Relaxed structures: Pnma SrZrO3(010) on Fm-3m CaSe(100)

1 cell of SrZrO3(010) on 2 of CaSe(100), with [100] along [001]; the film is strained by +2.4% and +1.6% in the plane and −1.0% along its normal. The learned potential PET-MAD placed the film on the substrate, for up to three pairs of terminations. DFT then relaxed up to 6 Å on each side of the interface, with the rest of the substrate held and the rest of the film rigid, and the same atoms of each slab alone.

The interface (14 Ca, 30 O, 14 Se, 10 Sr and 10 Zr atoms), relaxed in r2SCAN+rVV10:
78
Lattice="4.1864 4.1864 0 -4.1864 4.1864 0 0 0 51.84" pbc="T T F"
Se -2.093 2.092 6.67
Se -2.093 6.279 6.67
Ca -4.186 4.185 6.782
Ca 0.001 4.185 6.782
Ca -2.093 2.093 9.635
Ca 2.094 2.093 9.635
Se -0.002 4.186 9.676
Se 4.185 4.186 9.676
Ca 0 0 12.614
Se -2.093 2.093 12.614
Se 2.093 2.093 12.614
Ca 0 4.186 12.614
Se 0 0 15.574
Ca -2.093 2.093 15.574
Ca 2.093 2.093 15.574
Se 0 4.186 15.574
Ca 0 0 18.535
Se -2.093 2.093 18.535
Se 2.093 2.093 18.535
Ca 0 4.186 18.535
Ca -2.104 2.107 21.431
Ca -2.081 6.27 21.43
Se -0.016 0.021 21.54
Se 0.02 4.171 21.54
Se -2.185 2.2 24.3
Se -1.99 6.19 24.299
Ca -0.069 0.126 24.723
Ca 0.125 4.122 24.72
O 1.516 4.084 26.749
O -0.104 1.518 26.752
Zr 1.999 2.066 27
Zr 2.06 6.192 27.001
O -1.935 4.066 27.262
O -0.122 6.441 27.261
Sr -4.109 4.196 28.945
Sr 0.007 4.271 28.943
O 1.603 2.253 28.984
O 2.246 5.789 28.984
O -1.951 4.106 30.684
O -0.082 6.423 30.691
Zr 2.006 2.012 31.015
Zr 2.009 6.198 31.015
O -0.086 1.783 31.337
O 1.782 4.104 31.342
O -2.4 2.417 33.033
Sr -0.187 3.969 33.033
Sr 3.962 4.006 33.034
O -1.782 5.96 33.032
O 1.74 4.108 34.748
O -0.082 1.742 34.758
Zr 2.013 2.018 35.063
Zr 2.012 6.204 35.063
O -1.902 4.113 35.375
O -0.079 6.479 35.368
O 1.621 2.259 37.093
Sr -4.123 4.216 37.093
Sr 0.023 4.249 37.093
O 2.238 5.805 37.092
O -1.899 4.112 38.81
O -0.078 6.479 38.817
Zr 2.013 2.018 39.123
Zr 2.013 6.204 39.122
O -0.081 1.743 39.428
O 1.742 4.109 39.437
O -2.405 2.425 41.136
Sr -0.196 3.97 41.114
Sr 3.966 3.997 41.113
O -1.77 5.967 41.136
O -0.092 1.671 42.889
O 1.67 4.099 42.886
Zr -2.137 6.217 43.213
Zr 2.026 6.24 43.213
O -1.83 4.11 43.488
O -0.081 6.548 43.485
Sr 0.004 0.211 44.995
Sr 0.207 4.193 44.995
O 1.552 2.177 45.175
O 2.174 5.748 45.176

The strained slab of Pnma SrZrO3(010) alone (30 O, 10 Sr and 10 Zr atoms), relaxed in r2SCAN+rVV10:
50
Lattice="4.1864 4.1864 0 -4.1864 4.1864 0 0 0 32" pbc="T T F"
O -0.081 2.002 6.834
O 1.997 4.109 6.811
Zr 1.975 2.068 7.064
Zr 2.062 6.163 7.064
O -2.16 4.108 7.271
O -0.082 6.216 7.268
Sr -0.091 4.167 8.847
Sr -0.024 8.283 8.848
O 1.704 2.305 8.989
O 2.281 5.875 8.989
O -1.956 4.113 10.695
O -0.078 6.422 10.708
Zr -2.191 6.172 11.036
Zr 1.981 6.186 11.037
O -0.08 1.812 11.345
O 1.808 4.111 11.357
O -2.398 2.419 13.04
Sr -0.185 3.972 13.04
Sr 3.963 4.008 13.041
O -1.781 5.963 13.04
O -0.081 1.744 14.765
O 1.741 4.111 14.756
Zr 2.014 2.02 15.07
Zr 2.013 6.206 15.07
O -1.901 4.115 15.383
O -0.078 6.482 15.375
O 1.622 2.262 17.1
Sr -4.122 4.218 17.1
Sr 0.025 4.251 17.1
O 2.239 5.807 17.1
O -1.898 4.114 18.817
O -0.077 6.481 18.824
Zr 2.014 2.02 19.13
Zr 2.014 6.206 19.13
O -0.08 1.745 19.435
O 1.743 4.111 19.445
O -2.404 2.428 21.143
Sr -0.195 3.973 21.122
Sr 3.967 3.999 21.12
O -1.769 5.969 21.144
O -0.091 1.674 22.896
O 1.671 4.101 22.894
Zr -2.136 6.219 23.221
Zr 2.027 6.242 23.22
O -1.829 4.112 23.495
O -0.08 6.55 23.493
Sr 0.005 0.213 25.002
Sr 0.208 4.196 25.003
O 1.554 2.179 25.183
O 2.175 5.75 25.184

The interface (14 Ca, 30 O, 14 Se, 10 Sr and 10 Zr atoms), relaxed in r2SCAN+rVV10:
78
Lattice="4.1864 4.1864 0 -4.1864 4.1864 0 0 0 51.84" pbc="T T F"
Se -2.093 2.092 6.575
Se -2.093 6.279 6.575
Ca -4.186 4.185 6.687
Ca 0.001 4.185 6.687
Ca -2.093 2.093 9.54
Ca 2.094 2.093 9.54
Se -0.002 4.186 9.581
Se 4.185 4.186 9.581
Ca 0 0 12.519
Se -2.093 2.093 12.519
Se 2.093 2.093 12.519
Ca 0 4.186 12.519
Se 0 0 15.479
Ca -2.093 2.093 15.479
Ca 2.093 2.093 15.479
Se 0 4.186 15.479
Ca 0 0 18.439
Se -2.093 2.093 18.439
Se 2.093 2.093 18.439
Ca 0 4.186 18.439
Se -0.008 0.009 21.419
Ca -2.099 2.101 21.36
Se 0.011 4.177 21.419
Ca -2.084 6.272 21.36
Se -2.052 6.235 24.273
Se 2.05 6.32 24.272
Ca -0.035 0.045 24.477
Ca 0.047 4.151 24.477
O 0.187 3.906 26.851
O 3.904 4.369 26.851
Sr -1.878 2.135 27.173
Sr 2.139 2.31 27.173
O -2.054 4.438 28.665
O 0.253 6.317 28.665
Zr -4.125 4.211 28.874
Zr 0.026 4.246 28.874
O -0.145 2.127 29.174
O 2.128 4.04 29.175
O -3.768 3.98 30.943
O -0.2 4.608 30.944
Sr 1.996 2.024 30.967
Sr 2.024 6.18 30.965
O -0.237 2.125 32.645
O 2.127 3.945 32.654
Zr -4.151 4.221 32.959
Zr 0.035 4.221 32.959
O -2.057 4.496 33.264
O 0.308 6.316 33.272
Sr -1.954 2.266 34.989
O 0.26 3.822 34.989
O 3.83 4.463 34.989
Sr -1.914 6.419 34.989
O -2.055 4.496 36.713
O 0.31 6.315 36.706
Zr 0.036 0.035 37.019
Zr 0.035 4.221 37.019
O -0.236 2.125 37.334
O 2.128 3.946 37.324
Sr 1.984 2.023 39.05
O -3.76 3.977 39.049
O -0.19 4.62 39.049
Sr 2.023 6.173 39.049
O -0.237 2.125 40.765
O 2.127 3.945 40.774
Zr -4.173 4.182 41.056
Zr -0.005 4.202 41.058
O -2.058 4.495 41.375
O 0.307 6.311 41.386
O -0.279 0.296 43.101
O 0.283 3.886 43.101
Sr -2.054 2.183 43.247
Sr -2.006 6.317 43.245
O -2.064 4.231 44.832
O 0.05 6.301 44.827
Zr -0.002 0.082 45.029
Zr 0.08 4.181 45.028
O 2.123 4.187 45.245
O 0.008 2.116 45.265

The strained slab of Pnma SrZrO3(010) alone (30 O, 10 Sr and 10 Zr atoms), relaxed in r2SCAN+rVV10:
50
Lattice="4.1864 4.1864 0 -4.1864 4.1864 0 0 0 32" pbc="T T F"
O 0.2 3.768 6.823
O 3.77 4.385 6.823
Sr -1.768 2.212 7.01
Sr 2.215 2.416 7.011
O -2.054 4.576 8.516
O 0.392 6.317 8.513
Zr -4.109 4.237 8.785
Zr 0.054 4.261 8.784
O -0.303 2.118 9.107
O 2.12 3.88 9.107
Sr 1.991 2.018 10.887
O -3.757 3.979 10.853
O -0.2 4.618 10.854
Sr 2.019 6.175 10.885
O -0.237 2.124 12.56
O 2.126 3.944 12.569
Zr -4.151 4.22 12.874
Zr 0.035 4.22 12.875
O -2.057 4.495 13.18
O 0.307 6.315 13.187
Sr -1.954 2.265 14.904
O 0.26 3.821 14.904
O 3.83 4.462 14.904
Sr -1.914 6.418 14.905
O -2.056 4.495 16.628
O 0.309 6.315 16.621
Zr -4.151 4.221 16.934
Zr 0.035 4.22 16.934
O -0.236 2.125 17.249
O 2.128 3.945 17.239
Sr 1.984 2.022 18.965
O -3.76 3.977 18.964
O -0.191 4.619 18.964
Sr 2.022 6.172 18.964
O -0.237 2.124 20.68
O 2.126 3.944 20.689
Zr -4.174 4.181 20.972
Zr -0.005 4.202 20.973
O -2.059 4.495 21.29
O 0.307 6.311 21.302
O -0.279 0.295 23.016
O 0.282 3.885 23.016
Sr -2.054 2.182 23.163
Sr -2.006 6.316 23.161
O -2.065 4.23 24.747
O 0.05 6.3 24.742
Zr -0.002 0.081 24.944
Zr 0.08 4.18 24.943
O 0.007 2.115 25.18
O 2.123 4.186 25.16
